Relaxed point defects in MgSnO3 (R-3)

Each is one defect in a periodic cell, named by the atoms that it adds and removes. Nearby atoms may have rearranged, and its site needn't be the most stable one. Unless it was free, the lattice is the bulk crystal's, which may come from another functional.

One O vacancy (Mg38O113Sn38, charge +2), relaxed in r2SCAN+rVV10:
189
Lattice="7.8819 10.6181 4.6818 13.1365 -1.5169 -4.6818 -5.2546 12.135 -4.6818" pbc="T T T"
O 8.712 8.892 -8.208
O 6.008 10.794 -8.162
O 8.863 12.161 -8.132
Mg 7.916 10.505 -7.483
Mg 4.977 12.165 -6.842
Mg 7.878 7.586 -6.712
Mg 10.493 12.146 -6.692
O 12.325 9.275 -5.861
O 7.057 9.425 -5.862
O 4.184 10.635 -5.851
O 1.838 12.004 -5.852
O 6.832 15.138 -5.85
O 12.077 15.151 -5.852
O 9.691 4.728 -5.842
O 6.827 6.082 -5.833
O 12.071 6.058 -5.843
O 4.483 7.473 -5.845
O 9.714 7.464 -5.84
O 1.82 9.273 -5.839
O 9.367 10.641 -5.805
O 12.34 11.998 -5.837
O 4.429 13.806 -5.842
O 9.688 13.82 -5.815
O 9.726 16.544 -5.813
Sn 7.87 4.568 -4.959
Sn 13.125 4.561 -4.963
Sn -0.005 9.103 -4.963
Sn 5.223 9.136 -4.976
Sn 10.531 9.094 -4.975
Sn 2.585 13.662 -4.952
Sn 13.137 13.651 -4.967
Sn 10.498 18.235 -4.962
Sn 7.96 13.85 -4.829
Sn 13.111 1.528 -4.388
Sn 5.248 6.094 -4.404
Sn 10.501 6.07 -4.406
Sn -2.616 10.608 -4.426
Sn 2.601 10.638 -4.404
Sn 13.131 10.626 -4.409
Sn 5.207 15.179 -4.418
Sn 10.583 15.227 -4.384
Sn 13.123 19.732 -4.398
Sn 7.936 10.498 -4.279
O 8.858 -0.002 -3.585
O 6.043 7.785 -3.554
O 11.28 10.468 -3.551
O 6.063 10.552 -3.593
O 8.597 12.284 -3.607
O 6.314 13.654 -3.586
O 11.292 1.327 -3.463
O 8.633 3.172 -3.529
O 13.893 3.183 -3.512
O 6.292 4.591 -3.524
O 11.551 4.57 -3.521
O 3.429 5.926 -3.523
O 8.683 5.901 -3.516
O 13.933 5.912 -3.525
O 0.771 7.739 -3.525
O 11.289 7.73 -3.538
O 8.962 9.034 -3.49
O -1.581 9.117 -3.529
O 14.173 9.128 -3.532
O 3.686 9.155 -3.525
O 0.783 10.472 -3.53
O -1.903 12.276 -3.499
O 3.385 12.293 -3.528
O 13.892 12.288 -3.527
O 1.024 13.68 -3.52
O 11.55 13.68 -3.526
O -1.859 15.01 -3.508
O 3.409 15.012 -3.526
O 13.921 15.022 -3.532
O 6.031 16.807 -3.538
O 16.523 16.825 -3.528
O 11.308 16.879 -3.514
O 8.929 18.241 -3.523
O 14.194 18.258 -3.5
O 11.301 19.584 -3.524
O 8.752 15.064 -3.439
Mg 5.234 3.049 -2.663
Mg 10.482 3.053 -2.685
Mg 15.752 3.058 -2.671
Mg -2.639 7.59 -2.668
Mg 2.621 7.597 -2.664
Mg 13.133 7.593 -2.671
Mg -0.02 12.146 -2.664
Mg 15.748 12.145 -2.678
Mg 10.525 12.151 -2.656
Mg 2.605 16.693 -2.659
Mg 13.152 16.708 -2.653
Mg 10.437 21.22 -2.677
Mg 7.867 7.537 -2.629
Mg 5.223 12.153 -2.644
Mg 7.874 16.737 -2.629
Mg 5.229 0.017 -2.03
Mg 7.861 4.546 -2.022
Mg 2.61 4.555 -2.015
Mg 13.137 4.579 -2.044
Mg -0.005 9.102 -2.03
Mg 5.235 9.099 -2.005
Mg 10.508 9.089 -2.009
Mg 15.747 9.115 -2.03
Mg 2.614 13.659 -2.016
Mg 13.125 13.67 -2.021
Mg 18.375 13.668 -2.023
Mg -0.011 18.217 -2.027
Mg 5.239 18.204 -2.021
Mg 10.505 18.215 -2.019
Mg 7.866 13.671 -1.92
O 6.807 3.024 -1.159
O 4.458 4.413 -1.153
O 9.733 4.402 -1.17
O 1.809 6.233 -1.16
O 7.062 6.229 -1.161
O 12.321 6.228 -1.164
O 17.581 6.24 -1.154
O 4.194 7.568 -1.167
O 9.447 7.562 -1.153
O 14.697 7.582 -1.167
O 1.848 8.968 -1.169
O 7.1 8.97 -1.177
O 12.348 8.963 -1.17
O 17.611 8.963 -1.16
O 4.446 10.79 -1.17
O 9.671 10.795 -1.2
O 14.933 10.797 -1.18
O 1.565 12.127 -1.163
O 6.824 12.116 -1.173
O 12.068 12.125 -1.17
O 17.329 12.135 -1.16
O 4.487 13.524 -1.177
O 9.73 13.518 -1.169
O 14.977 13.534 -1.174
O 1.816 15.333 -1.162
O 7.062 15.344 -1.159
O 12.326 15.354 -1.162
O 4.189 16.674 -1.163
O 1.834 18.064 -1.161
O 7.095 18.065 -1.157
O 4.44 19.884 -1.174
O 6.825 21.223 -1.168
O 4.423 1.681 -1.147
O 1.552 3.014 -1.132
O -0.799 4.406 -1.138
O 9.452 16.687 -1.147
Sn 2.605 1.518 -0.256
Sn 5.239 6.072 -0.274
Sn 10.501 6.068 -0.277
Sn 2.617 10.627 -0.285
Sn 7.868 10.618 -0.268
Sn 13.113 10.622 -0.286
Sn 18.371 10.629 -0.308
Sn 5.24 15.184 -0.272
Sn 10.507 15.185 -0.274
Sn 2.619 19.711 -0.287
Sn 15.722 12.156 0.249
Sn 5.224 3.044 0.28
Sn 2.616 7.597 0.269
Sn 7.871 7.582 0.278
Sn 13.116 7.59 0.266
Sn 5.244 12.145 0.273
Sn 10.494 12.144 0.27
Sn 2.613 16.688 0.275
Sn 7.876 16.696 0.289
O 11.531 10.639 1.146
O 13.909 11.987 1.148
O 6.006 4.699 1.16
O 3.664 6.102 1.162
O 8.922 6.076 1.152
O 6.049 7.435 1.156
O 11.3 7.416 1.156
O 8.641 9.248 1.157
O 3.39 9.257 1.151
O 13.872 9.252 1.151
O 6.294 10.646 1.161
O 3.421 11.986 1.15
O 8.671 11.981 1.155
O 6.022 13.8 1.155
O 11.264 13.804 1.155
O 3.667 15.191 1.156
O 8.923 15.189 1.161
O 6.05 16.53 1.164
Mg 5.241 9.108 2.017
Mg 10.497 9.099 2.008
Mg 7.87 13.659 2.027
Mg 7.872 10.623 2.659
O 6.827 9.103 3.548
O 9.71 10.483 3.545
O 7.069 12.299 3.541

One O vacancy (Mg38O113Sn38), relaxed in r2SCAN+rVV10:
189
Lattice="7.8819 10.6181 4.6818 13.1365 -1.5169 -4.6818 -5.2546 12.135 -4.6818" pbc="T T T"
O 8.713 8.908 -8.212
O 6.04 10.785 -8.17
O 8.911 12.147 -8.189
Mg 7.94 10.54 -7.419
Mg 5.117 12.163 -6.777
Mg 7.883 7.592 -6.7
Mg 10.522 12.154 -6.697
O 7.082 9.367 -5.863
O 9.444 10.615 -5.855
O 9.722 13.812 -5.857
O 9.733 16.552 -5.852
O 9.706 4.719 -5.843
O 6.837 6.067 -5.837
O 12.087 6.054 -5.845
O 4.493 7.463 -5.846
O 9.733 7.453 -5.843
O 1.836 9.264 -5.841
O 12.335 9.266 -5.846
O 4.21 10.622 -5.845
O 1.86 12.001 -5.842
O 12.368 11.996 -5.839
O 4.444 13.808 -5.843
O 6.81 15.174 -5.839
O 12.079 15.162 -5.834
Sn 7.794 13.474 -5.112
Sn 7.884 4.561 -4.956
Sn 13.137 4.556 -4.955
Sn 0.011 9.095 -4.962
Sn 5.263 9.125 -4.962
Sn 10.516 9.108 -4.962
Sn 13.122 13.668 -4.952
Sn 10.516 18.189 -4.956
Sn 2.626 13.666 -4.946
Sn 13.134 1.523 -4.401
Sn 5.259 6.082 -4.408
Sn 10.512 6.075 -4.409
Sn -2.607 10.61 -4.421
Sn 2.625 10.628 -4.404
Sn 13.141 10.625 -4.405
Sn 7.922 10.656 -4.355
Sn 10.445 15.139 -4.409
Sn 5.28 15.165 -4.392
Sn 13.141 19.726 -4.393
O 8.622 14.965 -3.58
O 8.914 0.007 -3.546
O 11.308 1.347 -3.501
O 8.658 3.179 -3.523
O 13.907 3.178 -3.522
O 6.308 4.581 -3.522
O 11.558 4.577 -3.526
O 3.437 5.92 -3.524
O 8.689 5.914 -3.523
O 13.94 5.912 -3.525
O 0.782 7.726 -3.529
O 11.285 7.733 -3.527
O 6.044 7.751 -3.54
O -1.568 9.115 -3.527
O 3.687 9.132 -3.528
O 8.935 9.117 -3.531
O 14.189 9.122 -3.522
O 0.801 10.461 -3.526
O 6.059 10.492 -3.545
O 11.316 10.459 -3.526
O -1.86 12.275 -3.52
O 3.39 12.281 -3.516
O 13.911 12.284 -3.523
O 1.045 13.677 -3.52
O 6.269 13.658 -3.495
O 11.561 13.679 -3.514
O -1.828 15.009 -3.526
O 3.437 15.013 -3.523
O 13.946 15.015 -3.517
O 6.024 16.841 -3.515
O 11.264 16.808 -3.527
O 16.538 16.823 -3.526
O 8.934 18.219 -3.521
O 14.197 18.234 -3.509
O 11.318 19.559 -3.518
O 8.704 12.247 -3.418
Mg 5.259 3.042 -2.659
Mg -2.625 7.585 -2.667
Mg 2.632 7.592 -2.661
Mg 7.888 7.588 -2.658
Mg 13.139 7.585 -2.661
Mg 0.001 12.14 -2.659
Mg 15.764 12.138 -2.667
Mg 2.63 16.688 -2.663
Mg 7.886 16.656 -2.685
Mg 13.127 16.686 -2.671
Mg 10.488 21.224 -2.666
Mg 15.762 3.036 -2.649
Mg 10.513 3.057 -2.641
Mg 10.539 12.139 -2.634
Mg 5.24 12.15 -2.645
Mg 7.888 13.649 -2.084
Mg 5.258 0.007 -2.02
Mg 13.134 4.544 -2.007
Mg 2.629 4.556 -2.017
Mg 7.881 4.557 -2.016
Mg 0.004 9.102 -2.024
Mg 5.258 9.109 -2.018
Mg 10.517 9.1 -2.017
Mg 15.764 9.1 -2.016
Mg 2.622 13.661 -2.013
Mg 13.138 13.663 -2.021
Mg 18.392 13.66 -2.025
Mg -0.004 18.201 -2.015
Mg 5.262 18.2 -2.025
Mg 10.51 18.195 -2.024
O 4.451 1.679 -1.156
O 6.828 3.022 -1.158
O -0.778 4.409 -1.151
O 4.481 4.415 -1.156
O 1.824 6.232 -1.157
O 7.074 6.239 -1.163
O 12.329 6.232 -1.162
O 4.208 7.572 -1.161
O 9.459 7.569 -1.16
O 14.721 7.564 -1.154
O 1.858 8.964 -1.159
O 7.115 8.972 -1.163
O 12.37 8.962 -1.161
O 4.454 10.779 -1.156
O 14.961 10.784 -1.159
O 1.579 12.118 -1.157
O 12.096 12.125 -1.15
O 17.344 12.126 -1.157
O 14.993 13.521 -1.16
O 1.816 15.334 -1.156
O 7.084 15.324 -1.16
O 12.34 15.341 -1.154
O 4.206 16.667 -1.158
O 9.463 16.662 -1.166
O 1.851 18.06 -1.158
O 7.116 18.061 -1.163
O 4.457 19.878 -1.166
O 6.843 21.216 -1.165
O 1.575 3.016 -1.15
O 9.722 4.41 -1.148
O 17.599 6.233 -1.148
O 17.626 8.961 -1.146
O 9.728 10.764 -1.128
O 6.83 12.122 -1.148
O 4.466 13.508 -1.139
O 9.741 13.515 -1.142
Sn 2.628 1.518 -0.272
Sn 5.255 6.074 -0.272
Sn 10.506 6.065 -0.275
Sn 2.631 10.621 -0.271
Sn 7.891 10.63 -0.273
Sn 13.138 10.619 -0.273
Sn 18.396 10.627 -0.291
Sn 5.261 15.166 -0.279
Sn 10.514 15.172 -0.272
Sn 2.634 19.709 -0.282
Sn 5.252 3.041 0.277
Sn 2.627 7.587 0.278
Sn 7.883 7.592 0.275
Sn 13.138 7.579 0.273
Sn 5.26 12.136 0.283
Sn 10.514 12.143 0.288
Sn 15.758 12.147 0.269
Sn 2.629 16.679 0.276
Sn 7.885 16.683 0.267
O 6.029 4.697 1.158
O 3.679 6.089 1.16
O 8.928 6.094 1.161
O 6.061 7.431 1.162
O 11.313 7.43 1.153
O 3.404 9.244 1.163
O 8.653 9.247 1.164
O 13.906 9.243 1.158
O 6.309 10.637 1.17
O 11.567 10.643 1.169
O 3.436 11.973 1.169
O 8.69 11.979 1.172
O 13.943 11.98 1.161
O 6.03 13.797 1.168
O 11.289 13.802 1.17
O 3.682 15.187 1.162
O 8.939 15.196 1.168
O 6.063 16.527 1.157
Mg 5.258 9.101 2.027
Mg 10.512 9.102 2.011
Mg 7.885 13.66 2.019
Mg 7.887 10.62 2.658
O 6.841 9.096 3.546
O 9.736 10.476 3.531
O 7.084 12.296 3.531

One O vacancy (Mg38O113Sn38, charge +1, atomic moments summing to 0.6 μB), relaxed in r2SCAN+rVV10:
189
Lattice="7.8819 10.6181 4.6818 13.1365 -1.5169 -4.6818 -5.2546 12.135 -4.6818" pbc="T T T"
O 8.712 8.904 -8.208
O 6.025 10.791 -8.165
O 8.891 12.155 -8.164
Mg 7.929 10.528 -7.449
Mg 5.051 12.166 -6.807
Mg 7.88 7.592 -6.704
Mg 10.509 12.151 -6.696
O 12.329 9.272 -5.853
O 7.071 9.399 -5.858
O 9.699 4.725 -5.843
O 6.832 6.077 -5.834
O 12.079 6.056 -5.843
O 4.486 7.468 -5.847
O 9.724 7.461 -5.841
O 1.829 9.268 -5.84
O 4.197 10.629 -5.847
O 9.403 10.633 -5.824
O 1.85 12.004 -5.847
O 12.354 11.998 -5.837
O 4.437 13.808 -5.84
O 9.719 13.817 -5.836
O 6.816 15.167 -5.838
O 12.078 15.157 -5.84
O 9.73 16.55 -5.836
Sn 7.877 4.566 -4.957
Sn 13.131 4.558 -4.958
Sn 0.003 9.099 -4.964
Sn 5.241 9.129 -4.968
Sn 10.524 9.103 -4.966
Sn 7.878 13.647 -4.967
Sn 13.129 13.661 -4.957
Sn 10.507 18.21 -4.96
Sn 2.607 13.665 -4.948
Sn 13.124 1.527 -4.396
Sn 5.253 6.089 -4.406
Sn 10.507 6.074 -4.407
Sn -2.612 10.609 -4.424
Sn 2.611 10.634 -4.403
Sn 13.137 10.628 -4.406
Sn 5.245 15.174 -4.402
Sn 10.505 15.181 -4.4
Sn 13.133 19.73 -4.396
Sn 7.93 10.574 -4.311
O 8.89 0.005 -3.562
O 6.06 10.52 -3.566
O 11.301 1.338 -3.482
O 8.647 3.176 -3.525
O 13.899 3.18 -3.515
O 6.3 4.587 -3.523
O 11.554 4.574 -3.524
O 3.432 5.925 -3.525
O 8.687 5.909 -3.519
O 13.936 5.912 -3.524
O 0.777 7.731 -3.529
O 11.287 7.733 -3.532
O 6.044 7.768 -3.547
O -1.575 9.117 -3.527
O 3.686 9.145 -3.526
O 8.949 9.076 -3.508
O 14.181 9.125 -3.527
O 0.79 10.466 -3.528
O 11.298 10.465 -3.537
O -1.883 12.276 -3.509
O 3.387 12.287 -3.521
O 8.657 12.262 -3.493
O 13.901 12.287 -3.523
O 1.034 13.68 -3.519
O 6.287 13.657 -3.531
O 11.554 13.682 -3.518
O -1.842 15.01 -3.519
O 3.424 15.013 -3.522
O 8.669 14.991 -3.538
O 13.934 15.019 -3.523
O 6.024 16.828 -3.523
O 11.281 16.839 -3.52
O 16.53 16.827 -3.526
O 8.931 18.226 -3.523
O 14.195 18.248 -3.502
O 11.31 19.569 -3.52
Mg 5.247 3.046 -2.661
Mg 15.758 3.047 -2.661
Mg 10.5 3.056 -2.659
Mg -2.632 7.588 -2.667
Mg 2.626 7.595 -2.662
Mg 13.136 7.589 -2.664
Mg -0.01 12.144 -2.662
Mg 15.756 12.142 -2.67
Mg 2.618 16.691 -2.66
Mg 7.879 16.686 -2.665
Mg 13.137 16.697 -2.663
Mg 10.465 21.223 -2.671
Mg 7.879 7.563 -2.642
Mg 10.533 12.146 -2.644
Mg 5.23 12.153 -2.644
Mg 5.245 0.012 -2.025
Mg 2.62 4.557 -2.017
Mg 7.872 4.553 -2.018
Mg 13.134 4.562 -2.022
Mg 0 9.102 -2.027
Mg 5.248 9.105 -2.012
Mg 10.513 9.096 -2.011
Mg 15.756 9.108 -2.022
Mg 2.617 13.66 -2.013
Mg 7.875 13.66 -2.006
Mg 13.132 13.667 -2.02
Mg 18.384 13.665 -2.024
Mg -0.008 18.208 -2.02
Mg 5.251 18.202 -2.022
Mg 10.505 18.203 -2.022
O 4.438 1.681 -1.152
O 6.819 3.024 -1.159
O 4.471 4.415 -1.156
O 9.725 4.408 -1.156
O 1.817 6.233 -1.158
O 7.069 6.236 -1.161
O 12.324 6.232 -1.162
O 4.201 7.57 -1.164
O 9.454 7.567 -1.155
O 14.71 7.573 -1.159
O 1.853 8.967 -1.163
O 7.108 8.972 -1.169
O 12.36 8.964 -1.164
O 17.619 8.963 -1.151
O 4.451 10.785 -1.162
O 9.7 10.781 -1.162
O 14.948 10.79 -1.168
O 1.571 12.121 -1.16
O 6.827 12.12 -1.158
O 12.081 12.127 -1.159
O 17.337 12.131 -1.156
O 4.476 13.516 -1.157
O 9.733 13.517 -1.157
O 14.986 13.529 -1.166
O 1.815 15.333 -1.158
O 7.072 15.333 -1.162
O 12.334 15.348 -1.157
O 4.197 16.671 -1.16
O 9.456 16.667 -1.165
O 1.842 18.062 -1.158
O 7.108 18.062 -1.162
O 4.448 19.882 -1.169
O 6.835 21.22 -1.166
O 1.565 3.016 -1.142
O -0.788 4.409 -1.145
O 17.591 6.236 -1.15
Sn 2.617 1.52 -0.266
Sn 5.247 6.073 -0.273
Sn 10.503 6.068 -0.274
Sn 2.626 10.624 -0.276
Sn 7.879 10.625 -0.267
Sn 13.127 10.623 -0.279
Sn 18.385 10.629 -0.3
Sn 5.25 15.175 -0.275
Sn 10.511 15.177 -0.273
Sn 2.626 19.712 -0.284
Sn 5.239 3.043 0.277
Sn 2.622 7.592 0.274
Sn 7.878 7.589 0.278
Sn 13.128 7.584 0.271
Sn 5.252 12.141 0.281
Sn 10.503 12.144 0.28
Sn 15.74 12.152 0.259
Sn 2.622 16.684 0.276
Sn 7.88 16.689 0.274
O 6.018 4.698 1.16
O 3.672 6.096 1.161
O 8.925 6.087 1.159
O 6.055 7.433 1.16
O 11.307 7.425 1.156
O 3.397 9.25 1.158
O 8.648 9.248 1.161
O 13.891 9.247 1.156
O 6.3 10.642 1.166
O 11.55 10.642 1.158
O 3.428 11.98 1.161
O 8.682 11.982 1.165
O 13.928 11.984 1.156
O 6.026 13.799 1.161
O 11.277 13.803 1.162
O 3.674 15.189 1.16
O 8.931 15.194 1.163
O 6.057 16.529 1.159
Mg 5.25 9.105 2.024
Mg 10.505 9.102 2.011
Mg 7.878 13.661 2.023
Mg 7.88 10.623 2.659
O 6.835 9.101 3.548
O 9.724 10.48 3.538
O 7.078 12.298 3.536
